Relaxed structures: Ir3B2

In Ir3B2, every Ir atom was replaced by Ni, Pt or Au. Each began in the structure of Ir3B2, and the atoms and the lattice relaxed within its symmetry.

Ni3B2 (Imma), unstable to distortion according to a learned potential, relaxed in PBEsol (VASP):
{"group": "Imma", "cell": {"a": 2.629, "b": 5.405, "c": 12.872}, "sites": [["B", "4e", 0, 0.25, 0.1252], ["B", "4e", 0, 0.25, 0.5611], ["Ni", "4a", 0, 0, 0], ["Ni", "8h", 0, 0.003, 0.6704]]}

Pt3B2 (Imma), unstable to distortion according to a learned potential, relaxed in PBEsol (VASP):
{"group": "Imma", "cell": {"a": 3.141, "b": 5.426, "c": 14.602}, "sites": [["B", "4e", 0, 0.25, 0.1299], ["B", "4e", 0, 0.25, 0.5628], ["Pt", "4a", 0, 0, 0], ["Pt", "8h", 0, 0.0003, 0.3282]]}

Au3B2 (Imma), unstable to distortion according to a learned potential, relaxed in PBEsol (VASP):
{"group": "Imma", "cell": {"a": 3.171, "b": 5.572, "c": 15.751}, "sites": [["Au", "4a", 0, 0, 0], ["Au", "8h", 0, 0.0013, 0.6717], ["B", "4e", 0, 0.25, 0.4365], ["B", "4e", 0, 0.25, 0.8771]]}

Au3B2 (Imma), held on the lattice of Ir3B2, relaxed in r2SCAN (VASP):
{"group": "Imma", "cell": {"a": 2.839, "b": 5.723, "c": 14.516}, "sites": [["Au", "4a", 0, 0, 0], ["Au", "8h", 0, 0.006, 0.3275], ["B", "4e", 0, 0.25, 0.4375], ["B", "4e", 0, 0.25, 0.8762]]}

Au3B2 (Imma), held on the lattice of Ir3B2, relaxed in PBEsol (VASP):
{"group": "Imma", "cell": {"a": 2.818, "b": 5.707, "c": 14.447}, "sites": [["Au", "4a", 0, 0, 0], ["Au", "8h", 0, 0.0066, 0.6726], ["B", "4e", 0, 0.25, 0.1235], ["B", "4e", 0, 0.25, 0.5622]]}
